Relaxed structures from a DFT study of an O vacancy near the interface of amorphous Al2O3 on amorphous InGaZnO4

They can include metastable forms and reference structures, such as a clean host or a free molecule. Learned potentials proposed many of the starting structures, and made any amorphous part.

A reaction's end (Al52Ga20H2In20O157Zn20, charge +2), relaxed in r2SCAN:
271
Lattice="11 0 0 0 11 0 0 0 25.6374" pbc="T T T"
O 7.575 9.486 0.228
O 0.285 9.921 0.228
Ga 8.293 3.753 0.306
In 2.573 3.955 0.492
O 5.68 7.174 0.609
Zn 6.984 0.269 0.71
Zn 3.571 0.548 0.698
In 9.416 9.098 1.045
Ga 5.69 5.301 1.065
O 8.956 5.335 1.075
In 3.574 7.515 1.078
O 1.397 7.725 1.138
O 5.871 3.251 1.169
In 10.943 6.15 1.177
O 3.837 5.385 1.332
O 3.107 2.217 1.648
O 9.091 2.667 1.598
Zn 10.991 2.907 1.638
O 3.337 9.825 1.609
O 0.418 0.981 1.737
Zn 1.46 9.655 1.836
O 0.924 4.487 2.184
O 5.814 0.3 2.362
O 8.765 10.636 2.422
O 9.63 7.556 2.531
Ga 5.768 2.137 2.561
O 6.386 5.585 2.851
Zn 8.431 5.831 2.926
Ga 10.342 0.324 3.054
O 4.288 7.714 3.088
Ga 2.832 2.039 3.438
Zn 8.831 2.906 3.486
O 0.37 9.748 3.483
In 4.25 9.898 3.502
O 1.021 6.731 3.721
O 7.137 2.123 3.81
O 4.58 2.713 3.885
Zn 4.958 4.725 3.936
Ga 1.324 4.892 3.974
Ga 10.707 8.004 3.973
In 7.342 10.939 4.098
O 2.901 0.393 4.205
O 9.347 4.574 4.241
Zn 2.844 7.144 4.248
In 6.016 7.343 4.282
O 1.625 3.03 4.353
O 10.088 1.487 4.455
O 5.993 9.412 4.498
O 3.19 5.221 4.574
O 7.918 6.928 4.971
Zn 1.563 10.21 5.018
O 2.924 8.854 5.119
O 8.74 10.056 5.419
Ga 5.73 2.46 5.468
O 6.153 4.277 5.501
Zn 0.114 2.959 5.62
O 10.646 8.16 5.782
O 6.616 0.94 5.935
O 0.838 4.911 5.914
In 8.242 5.024 5.92
O 5.074 6.858 6.141
In 9.742 0.544 6.408
In 2.791 4.071 6.38
O 4.16 2.363 6.576
In 8.635 8.254 6.551
Zn 0.263 6.545 6.712
O 0.787 10.763 6.721
In 3.856 8.311 6.907
Zn 2.762 0.945 7.019
O 9.74 2.614 7.006
O 1.507 2.504 7.128
O 4.139 10.424 7.286
Zn 5.631 5.4 7.353
O 9.368 6.333 7.361
O 1.73 7.692 7.596
In 6.331 10.836 7.629
O 7.402 4.439 7.756
O 7.041 8.845 7.801
Ga 0.793 9.294 7.857
O 3.995 4.529 8.049
O 8.426 0.421 8.085
In 8.063 2.554 8.423
Ga 4.396 2.718 8.527
O 6.061 1.873 8.62
O 10.105 9.081 8.635
In 0.243 3.04 8.713
Zn 8.498 5.541 8.972
O 4.173 8.347 9.022
O 3.296 1.191 9.115
Ga 3.849 10.256 9.184
O 5.945 6.102 9.297
O 1.932 9.794 9.323
O 9.424 3.832 9.545
Zn 2.275 7.634 9.546
In 6.28 8.152 9.616
O 10.866 1.232 9.731
O 5.651 10.392 9.84
O 1.711 3.882 9.915
In 9.33 10.884 9.902
Zn 1.594 0.536 10.086
Ga 9.98 7.906 10.121
O 8.324 7.056 10.223
Ga 4.694 5.246 10.321
O 0.508 6.966 10.342
O 4.541 3.382 10.377
Zn 6.096 1.299 10.514
O 8.052 1.474 10.55
O 3.227 6.416 10.738
Ga 2.852 2.965 11.123
O 9.754 9.376 11.3
In 9.276 2.842 11.486
In 1.254 5.358 11.464
O 2.143 1.378 11.713
Zn 7.496 6.218 11.892
Ga 4.245 7.501 11.95
O 5.936 8.414 11.926
O 3.419 9.319 11.86
O 10.977 3.727 12.083
O 5.427 5.841 12.054
O 5.292 1.176 12.227
O 8.106 4.439 12.329
Zn 5.104 10.285 12.282
O 2.782 4.212 12.454
O 10.055 1.233 12.864
Ga 0.919 1.268 13.069
Ga 9.81 8.888 13.074
O 8.347 7.654 13.211
Ga 2.286 9.141 13.302
Zn 4.104 5.098 13.428
O 0.59 8.259 13.391
O 3.345 7.242 13.518
Ga 5.786 2.158 13.644
O 0.692 5.592 13.591
H 5.23 3.641 13.728
Ga 6.74 8.377 13.727
Al 0.134 3.979 13.808
O 1.488 10.749 13.936
Al 8.086 4.104 14.025
O 6.328 10.127 14.015
O 7.566 2.405 14.118
O 1.063 2.6 14.312
Al 0.713 6.95 14.608
O 9.492 9.915 14.551
In 9.235 1.055 14.796
O 9.65 3.927 14.802
O 7.463 5.519 14.928
O 3.088 9.194 15.072
O 5.781 7.581 15.216
O 5.228 1.335 15.289
Al 3.663 7.486 15.337
O 4.187 5.644 15.373
O 10.254 7.229 15.539
Al 6.213 10.867 15.601
O 2.014 6.716 15.734
Al 1.945 10.402 15.67
O 3.024 3.385 15.828
Al 5.885 5.763 15.805
Al 8.704 6.461 15.952
Al 9.847 8.957 16.006
Al 1.314 2.517 16.098
H 6.165 3.266 16.091
O 7.816 0.288 16.218
O 2.394 1.034 16.167
Al 2.512 5.025 16.168
Al 3.929 2.002 16.266
O 8.217 8.19 16.326
O 10.543 1.868 16.355
O 0.721 4.25 16.441
O 0.449 9.695 16.4
O 5.938 4.055 16.604
Al 9.904 3.586 16.683
O 5.536 9.732 16.761
Al 6.549 8.212 16.939
O 8.957 5.136 17.11
O 8.117 2.778 17.213
O 3.965 7.675 17.278
O 6.645 6.34 17.36
Al 7.396 4.325 17.63
O 2.703 10.182 17.657
Al 7.905 1.129 17.789
Al 4.193 9.326 17.843
O 2.637 5.205 17.916
O 4.213 1.728 17.954
O 1.52 2.462 18.092
Al 0.954 9.549 18.123
Al 2.561 0.963 18.39
Al 2.782 6.878 18.377
O 10.286 3.465 18.538
Al 1.157 4.301 18.523
O 1.392 7.917 18.549
O 6.492 0.509 18.647
O 10.204 9.066 18.614
O 6.782 8.481 18.698
O 9.344 0.778 18.755
Al 10.872 1.784 18.799
O 0.874 0.173 18.896
O 0.118 5.719 18.865
Al 7.228 6.769 19.158
O 7.516 4.701 19.331
Al 9.491 5.013 19.293
O 8.958 6.793 19.345
Al 10.707 7.399 19.29
Al 5.116 1.442 19.512
O 4.56 9.327 19.612
Al 9.485 10.274 19.698
Al 6.389 9.936 19.81
O 3.307 0.825 20.034
O 3.48 6.753 19.99
O 1.869 4.232 20.302
O 5.959 6.344 20.317
O 5.986 2.765 20.437
O 0.45 1.887 20.532
O 7.994 10.169 20.528
Al 0.981 0.163 20.811
Al 6.145 4.585 20.793
Al 4.878 7.723 20.772
O 2.025 9.697 20.841
O 5.583 0.303 20.896
O 9.803 4.671 20.994
Al 2.952 5.444 21.044
O 0.11 7.429 21.013
Al 3.745 10.336 21.05
O 10.43 10.373 21.135
O 6.241 8.735 21.434
Al 1.325 3.024 21.486
O 4.379 4.534 21.61
Al 6.605 1.628 21.83
Al 1.644 8.148 21.788
Al 0.087 5.761 21.867
O 3.662 8.368 21.992
O 1.877 6.294 22.162
Al 7.596 9.603 22.16
O 8.262 2.332 22.251
O 7.183 4.849 22.29
Al 8.854 4.182 22.417
O 2.696 2.446 22.506
O 1.028 0.407 22.597
O 0.519 4.021 22.663
O 3.882 10.935 22.81
Al 4.147 3.356 22.919
Al 10.599 10.22 22.925
O 6.997 0.094 23.022
O 9.059 9.066 23.02
O 5.612 2.382 23.125
O 9.796 5.928 23.12
Al 2.49 0.863 23.346
O 0.752 8.815 23.285
O 5.025 6.471 23.475
Al 4.158 7.945 23.628
Al 6.564 5.771 23.688
Al 9.281 7.449 23.788
Al 5.368 10.849 23.784
Al 8.712 1.72 23.875
O 10.001 0.533 24.203
O 9.329 3.538 24.189
O 7.574 7.161 24.193
Al 0.108 3.961 24.343
O 5.382 9.133 24.252
O 4.067 3.49 24.682
O 2.84 8.053 24.76
O 2.166 0.559 25.004
Al 5.726 2.665 25.02
Al 1.052 8.385 25.023
O 6.678 4.609 25.065
O 7.514 1.969 25.181
O 1 5.177 25.227
Al 6.571 8.23 25.206
O 5.22 0.831 25.262
O 0.596 2.597 25.345
O 10.266 7.664 25.251
Al 0.454 0.76 25.509

A reaction's end (Al52Ga20H2In20O157Zn20, charge +2), relaxed in r2SCAN:
271
Lattice="11 0 0 0 11 0 0 0 25.6374" pbc="T T T"
O 7.582 9.489 0.224
O 0.288 9.923 0.249
Ga 8.311 3.761 0.315
In 2.591 3.954 0.499
O 5.703 7.187 0.646
Zn 6.988 0.267 0.717
Zn 3.576 0.537 0.693
In 9.416 9.098 1.047
Ga 5.705 5.305 1.071
O 8.977 5.339 1.095
In 3.587 7.517 1.093
O 5.871 3.247 1.171
In 10.955 6.155 1.179
O 1.403 7.727 1.156
O 3.851 5.384 1.349
O 9.099 2.673 1.613
Zn 0 2.909 1.644
O 3.326 9.836 1.64
O 3.108 2.204 1.655
O 0.423 0.984 1.751
Zn 1.45 9.647 1.858
O 0.933 4.49 2.187
O 5.805 0.299 2.37
O 8.752 10.644 2.427
O 9.608 7.569 2.546
Ga 5.749 2.136 2.56
O 6.389 5.585 2.867
Zn 8.433 5.836 2.936
Ga 10.326 0.34 3.056
O 4.282 7.716 3.106
Ga 2.82 2.042 3.444
Zn 8.811 2.919 3.493
O 0.342 9.752 3.492
In 4.236 9.905 3.529
O 0.984 6.732 3.73
O 7.118 2.133 3.813
O 4.566 2.728 3.883
Zn 4.939 4.738 3.933
Ga 1.301 4.892 3.979
Ga 10.678 8.011 3.994
In 7.332 10.944 4.101
Zn 2.813 7.145 4.224
O 2.898 0.411 4.258
O 9.329 4.579 4.265
In 6.015 7.348 4.293
O 1.607 3.029 4.357
O 10.061 1.492 4.469
O 5.982 9.418 4.514
O 3.167 5.226 4.577
O 7.91 6.94 5.01
Zn 1.533 10.217 5.013
O 2.881 8.848 5.111
Ga 5.722 2.474 5.459
O 6.135 4.29 5.515
O 8.71 10.062 5.451
Zn 0.083 2.963 5.622
O 10.629 8.163 5.81
O 6.614 0.96 5.938
O 0.807 4.91 5.913
In 8.226 5.028 5.947
O 5.059 6.853 6.143
In 9.703 0.561 6.43
In 2.76 4.074 6.375
O 4.141 2.372 6.559
In 8.618 8.263 6.591
Zn 0.228 6.528 6.733
O 0.744 10.767 6.706
Zn 2.733 0.955 6.941
In 3.802 8.274 6.894
O 9.707 2.631 7.027
O 1.475 2.513 7.126
O 4.132 10.41 7.217
Zn 5.601 5.38 7.347
O 9.341 6.333 7.402
O 1.693 7.67 7.603
In 6.306 10.851 7.616
O 7.382 4.438 7.784
O 7.014 8.873 7.829
Ga 0.727 9.269 7.81
O 8.39 0.436 8.121
O 3.954 4.519 8.06
In 8.046 2.565 8.468
Ga 4.352 2.707 8.511
O 6.028 1.875 8.62
O 10.052 9.067 8.628
In 0.205 3.04 8.72
O 3.249 1.183 9.046
Zn 8.467 5.534 9.02
O 4.132 8.348 9.006
Ga 3.773 10.258 9.073
O 5.886 6.096 9.277
O 1.88 9.796 9.254
O 9.403 3.832 9.609
Zn 2.204 7.649 9.576
In 6.235 8.127 9.597
O 10.833 1.224 9.713
O 5.533 10.412 9.86
In 9.292 10.899 9.943
Zn 1.562 0.533 10.046
O 1.646 3.874 9.954
Ga 9.92 7.907 10.129
Ga 4.636 5.249 10.311
O 8.251 7.061 10.263
O 4.511 3.367 10.383
O 0.436 6.944 10.351
Zn 6.055 1.403 10.525
O 8.01 1.497 10.597
O 3.168 6.402 10.731
Ga 2.816 2.975 11.141
O 9.708 9.373 11.307
In 1.136 5.325 11.506
In 9.255 2.838 11.584
O 2.158 1.349 11.671
O 3.186 9.233 11.744
Zn 4.78 10.311 11.823
Ga 4.176 7.52 11.926
O 5.38 5.903 12.035
Zn 7.467 6.25 12.014
O 5.785 8.574 12.036
O 5.233 1.101 12.226
O 10.943 3.701 12.238
O 8.012 4.427 12.385
O 2.746 4.217 12.466
O 10.071 1.144 12.846
Ga 0.927 1.246 13.036
Ga 9.755 8.915 13.099
H 5.525 3.706 13.152
O 8.21 7.774 13.225
Ga 2.213 9.123 13.317
Zn 3.916 5.288 13.409
O 0.521 8.252 13.403
O 3.295 7.268 13.511
O 0.662 5.607 13.613
Ga 6.159 1.228 13.744
H 5.106 3.446 13.722
Ga 6.634 8.58 13.776
O 1.5 10.747 13.933
O 7.652 2.24 13.995
Al 0.185 3.978 14.014
Al 8.017 4.006 14.07
O 1.102 2.512 14.312
O 6.457 10.379 14.267
Al 0.662 6.962 14.64
O 9.499 9.92 14.591
O 9.582 3.792 14.824
In 9.371 1.044 14.866
O 7.424 5.466 14.953
O 3.105 9.209 15.047
O 5.752 7.645 15.218
O 4.166 5.681 15.33
Al 3.654 7.52 15.354
O 5.396 1.425 15.466
O 10.2 7.216 15.564
O 1.999 6.752 15.735
Al 1.976 10.428 15.677
O 3.125 3.407 15.838
Al 5.847 5.733 15.837
Al 8.635 6.472 15.997
Al 6.287 10.963 15.99
Al 1.463 2.504 16.081
O 0.727 4.256 16.094
Al 2.458 5.034 16.131
Al 9.842 8.962 16.058
O 2.312 0.992 16.32
O 8.198 8.221 16.342
O 7.98 0.261 16.366
Al 4.618 2.733 16.447
O 0.48 9.653 16.381
O 10.602 1.874 16.458
O 5.82 4.068 16.639
Al 9.917 3.584 16.679
O 5.527 9.692 16.862
Al 6.548 8.2 16.965
O 8.953 5.128 17.118
O 8.145 2.791 17.234
O 6.684 6.369 17.331
O 3.966 7.627 17.297
Al 7.33 4.295 17.581
O 2.745 10.13 17.671
Al 7.991 1.178 17.877
O 2.569 5.196 17.887
Al 4.184 9.26 17.906
O 4.323 1.949 17.969
O 1.581 2.577 18.079
Al 0.996 9.575 18.101
Al 2.662 1.037 18.174
Al 2.753 6.856 18.383
O 10.358 3.51 18.507
O 6.507 0.522 18.6
O 1.401 7.938 18.572
O 10.213 9.092 18.587
Al 10.948 1.796 18.707
Al 1.201 4.297 18.682
O 6.79 8.46 18.731
O 0.921 0.205 18.845
O 9.392 0.841 18.852
O 0.153 5.736 18.888
Al 9.498 5.03 19.243
Al 7.244 6.748 19.166
O 7.499 4.727 19.293
O 8.979 6.807 19.325
Al 10.725 7.425 19.292
Al 5.147 1.49 19.499
O 4.582 9.307 19.657
Al 9.516 10.291 19.698
Al 6.411 9.924 19.819
O 3.38 0.844 19.898
O 3.488 6.731 19.983
O 5.976 6.357 20.345
O 1.906 4.246 20.378
O 0.502 1.916 20.478
O 6.036 2.779 20.459
O 8.018 10.17 20.524
Al 1.012 0.192 20.752
Al 6.174 4.597 20.802
Al 4.884 7.732 20.786
O 5.617 0.325 20.873
O 2.085 9.741 20.856
O 9.805 4.694 20.963
O 0.136 7.459 21.017
Al 3.783 10.428 20.985
Al 2.982 5.469 21.101
O 10.48 10.367 21.117
Al 1.335 3.001 21.518
O 6.249 8.751 21.463
O 4.412 4.551 21.641
Al 6.636 1.639 21.841
Al 0.091 5.776 21.849
Al 1.683 8.171 21.797
O 3.649 8.278 22.022
O 1.864 6.29 22.192
Al 7.621 9.609 22.161
O 8.296 2.335 22.267
O 7.215 4.851 22.3
Al 8.895 4.19 22.411
O 2.727 2.452 22.521
O 1.039 0.465 22.559
O 0.478 3.992 22.664
O 3.906 10.939 22.775
Al 4.176 3.362 22.935
Al 10.637 10.244 22.905
O 7.009 0.095 23.02
O 9.09 9.079 23.013
O 5.639 2.387 23.138
O 9.805 5.936 23.108
Al 2.507 0.853 23.333
O 0.792 8.855 23.294
O 5.046 6.446 23.562
Al 6.599 5.765 23.704
Al 4.165 7.915 23.653
Al 9.299 7.46 23.781
Al 5.379 10.835 23.774
Al 8.738 1.731 23.893
O 10.031 0.541 24.206
O 9.341 3.546 24.219
O 7.596 7.17 24.199
O 5.379 9.126 24.261
Al 0.123 3.954 24.355
O 4.088 3.486 24.698
O 2.85 8.05 24.787
O 2.175 0.534 24.99
Al 5.741 2.65 25.029
Al 1.064 8.397 25.032
O 6.712 4.615 25.09
O 7.528 1.959 25.194
O 1.016 5.172 25.232
O 10.286 7.667 25.247
Al 6.576 8.226 25.21
O 5.225 0.818 25.257
O 0.622 2.593 25.359
Al 0.47 0.757 25.516

A reaction's end (Al52Ga20H2In20O157Zn20, charge +2), relaxed in HSE06:
271
Lattice="11 0 0 0 11 0 0 0 25.6374" pbc="T T T"
O 7.569 9.469 0.217
O 0.255 9.909 0.226
Ga 8.302 3.759 0.297
In 2.59 3.956 0.483
O 5.68 7.198 0.624
Zn 6.935 0.239 0.668
Zn 3.542 0.55 0.664
In 9.398 9.077 1.029
Ga 5.685 5.317 1.051
O 8.977 5.33 1.08
In 10.948 6.138 1.144
In 3.569 7.52 1.063
O 1.388 7.715 1.124
O 5.846 3.239 1.162
O 3.835 5.396 1.304
O 3.071 2.214 1.641
O 9.085 2.683 1.603
Zn 10.994 2.898 1.608
O 3.318 9.838 1.611
O 0.397 0.965 1.72
Zn 1.44 9.651 1.817
O 0.912 4.487 2.189
O 5.812 0.299 2.347
O 8.768 10.597 2.441
O 9.636 7.553 2.515
Ga 5.774 2.127 2.551
O 6.367 5.591 2.845
Zn 8.428 5.823 2.918
Ga 10.334 0.312 3.043
O 4.266 7.722 3.075
Ga 2.833 2.033 3.432
Zn 8.82 2.892 3.488
O 0.373 9.746 3.483
In 4.231 9.901 3.485
O 1.023 6.724 3.736
O 7.125 2.102 3.817
O 4.583 2.699 3.876
Zn 4.96 4.706 3.93
Ga 10.715 8 3.946
Ga 1.336 4.887 3.967
In 7.329 10.925 4.08
O 2.903 0.392 4.21
Zn 2.842 7.141 4.242
O 9.296 4.561 4.265
In 5.984 7.351 4.266
O 1.642 3.029 4.364
O 10.093 1.476 4.453
O 5.974 9.412 4.454
O 3.194 5.212 4.577
O 7.868 6.921 4.966
Zn 1.555 10.211 5.021
O 2.911 8.851 5.121
O 8.701 10.065 5.428
Ga 5.732 2.451 5.459
O 6.14 4.269 5.514
Zn 0.114 2.961 5.619
O 10.599 8.143 5.75
O 6.611 0.936 5.94
O 0.845 4.906 5.916
In 8.203 5.035 5.924
O 5.055 6.878 6.134
In 9.717 0.539 6.391
In 2.794 4.059 6.365
In 8.601 8.239 6.499
O 4.18 2.373 6.589
Zn 0.238 6.549 6.689
O 0.747 10.752 6.722
In 3.83 8.319 6.897
Zn 2.797 0.96 7.018
O 9.764 2.585 7.035
O 1.522 2.508 7.147
Zn 5.606 5.399 7.347
O 9.341 6.337 7.347
O 4.141 10.425 7.274
O 1.695 7.708 7.611
In 6.342 10.845 7.626
O 7.409 4.428 7.768
O 7.056 8.86 7.777
Ga 0.79 9.314 7.884
O 3.969 4.52 8.045
O 8.44 0.436 8.097
In 8.07 2.554 8.458
Ga 4.414 2.72 8.548
O 6.078 1.876 8.68
In 0.237 3.037 8.69
O 10.129 9.101 8.702
Zn 8.524 5.529 8.981
O 4.139 8.359 8.995
O 3.302 1.193 9.11
Ga 3.844 10.265 9.162
O 5.91 6.131 9.279
O 1.928 9.833 9.333
O 9.43 3.792 9.582
Zn 2.242 7.613 9.557
In 6.235 8.169 9.55
O 5.667 10.359 9.778
O 10.831 1.295 9.88
In 9.341 10.838 9.885
O 1.565 3.867 10.037
Zn 1.602 0.564 10.115
O 8.326 7.067 10.215
Ga 9.982 7.914 10.177
Ga 4.646 5.289 10.303
O 4.49 3.43 10.372
O 0.489 6.952 10.399
Zn 6.154 1.197 10.555
O 8.101 1.423 10.598
O 3.222 6.454 10.756
Ga 2.835 3.008 11.151
O 9.742 9.376 11.345
In 9.566 2.591 11.447
In 1.146 5.354 11.584
O 2.157 1.408 11.725
Zn 7.426 6.521 11.922
O 3.429 9.318 11.91
O 5.412 5.819 12.032
Ga 4.251 7.513 11.973
O 5.958 8.384 11.986
H 6.934 4.3 12.106
O 5.315 1.173 12.254
O 10.691 3.953 12.333
O 7.841 4.544 12.343
Zn 5.027 10.303 12.447
O 2.745 4.25 12.464
O 10.177 1.128 12.909
Ga 9.827 8.943 13.14
Ga 1.03 1.214 13.156
O 8.327 7.742 13.271
Zn 4.071 5.125 13.44
Ga 2.313 9.082 13.375
O 3.354 7.255 13.542
O 0.577 8.264 13.464
Ga 5.824 2.125 13.702
H 5.338 3.657 13.667
O 0.78 5.627 13.7
Ga 6.725 8.44 13.843
O 7.652 2.366 13.972
O 1.593 10.714 13.984
Al 0.176 4.041 14.077
Al 8.055 4.084 14.083
O 6.251 10.175 14.097
O 1.122 2.586 14.306
O 9.511 9.934 14.63
Al 0.687 6.984 14.718
In 9.272 1.064 14.837
O 9.583 3.905 14.863
O 7.434 5.489 14.99
O 3.158 9.186 15.109
O 5.77 7.582 15.259
O 5.293 1.47 15.379
O 4.168 5.656 15.366
Al 3.687 7.487 15.377
O 10.204 7.203 15.623
Al 2.016 10.396 15.737
Al 6.167 10.947 15.687
O 2.025 6.773 15.806
O 3.097 3.408 15.88
Al 5.849 5.718 15.882
Al 1.436 2.514 16.095
O 0.717 4.265 16.143
Al 8.623 6.473 16.074
Al 9.86 8.952 16.09
O 7.811 0.312 16.225
Al 2.458 5.038 16.155
O 2.276 0.995 16.331
O 8.196 8.239 16.341
O 10.559 1.887 16.386
O 0.506 9.617 16.39
Al 4.588 2.74 16.472
Al 9.89 3.574 16.699
O 5.808 4.062 16.691
O 5.538 9.746 16.802
Al 6.54 8.232 16.96
O 8.126 2.768 17.236
O 8.936 5.109 17.172
O 6.717 6.379 17.346
O 4.009 7.636 17.32
Al 7.321 4.262 17.617
O 2.744 10.127 17.663
Al 7.915 1.127 17.799
O 2.564 5.198 17.912
Al 4.215 9.292 17.876
O 4.307 1.926 17.975
O 1.543 2.564 18.082
Al 0.997 9.556 18.112
Al 2.639 1.038 18.18
Al 2.766 6.867 18.375
O 10.331 3.487 18.516
O 1.397 7.926 18.587
O 10.201 9.069 18.556
O 6.498 0.516 18.657
O 9.362 0.782 18.739
Al 10.913 1.778 18.71
Al 1.176 4.294 18.667
O 6.759 8.476 18.722
O 0.903 0.192 18.838
O 0.123 5.723 18.876
Al 9.47 5.026 19.236
Al 7.225 6.759 19.16
O 7.476 4.716 19.316
O 8.959 6.808 19.318
Al 10.712 7.409 19.283
Al 5.129 1.477 19.509
O 4.567 9.324 19.642
Al 9.495 10.276 19.663
Al 6.393 9.945 19.82
O 3.353 0.837 19.9
O 3.485 6.73 19.981
O 5.966 6.363 20.345
O 1.881 4.241 20.368
O 0.47 1.9 20.471
O 6 2.782 20.464
O 8.01 10.165 20.512
Al 0.993 0.179 20.738
Al 6.156 4.601 20.802
Al 4.872 7.741 20.769
O 2.061 9.73 20.842
O 5.587 0.328 20.897
O 9.782 4.694 20.955
O 0.115 7.448 21.006
Al 3.758 10.415 20.978
Al 2.963 5.465 21.086
O 10.458 10.358 21.085
O 6.231 8.764 21.449
Al 1.309 2.995 21.5
O 4.387 4.551 21.643
Al 6.615 1.649 21.83
Al 0.072 5.767 21.832
Al 1.662 8.161 21.779
O 3.634 8.288 22.002
Al 7.605 9.615 22.145
O 1.845 6.287 22.171
O 8.27 2.343 22.254
O 7.191 4.85 22.303
Al 8.874 4.197 22.403
O 1.01 0.451 22.539
O 2.696 2.445 22.511
O 0.456 3.987 22.646
O 3.871 10.933 22.766
Al 4.152 3.348 22.92
Al 10.612 10.233 22.877
O 7.006 0.102 23.012
O 9.07 9.072 22.992
O 5.611 2.371 23.132
O 9.789 5.931 23.093
Al 2.473 0.844 23.314
O 0.766 8.846 23.273
O 5.039 6.472 23.557
Al 4.152 7.936 23.633
Al 6.579 5.768 23.7
Al 5.36 10.852 23.737
Al 9.285 7.456 23.76
Al 8.706 1.723 23.87
O 9.999 0.532 24.175
O 9.319 3.543 24.202
O 7.585 7.168 24.184
O 5.37 9.143 24.237
Al 0.103 3.932 24.333
O 4.07 3.478 24.681
O 2.834 8.059 24.766
O 2.139 0.525 24.967
Al 5.721 2.646 25.021
Al 1.043 8.394 25.009
O 6.692 4.624 25.093
O 5.203 0.814 25.235
O 7.507 1.964 25.178
O 1.005 5.131 25.225
O 10.271 7.657 25.224
Al 6.555 8.224 25.18
O 0.582 2.569 25.331
Al 0.432 0.743 25.487
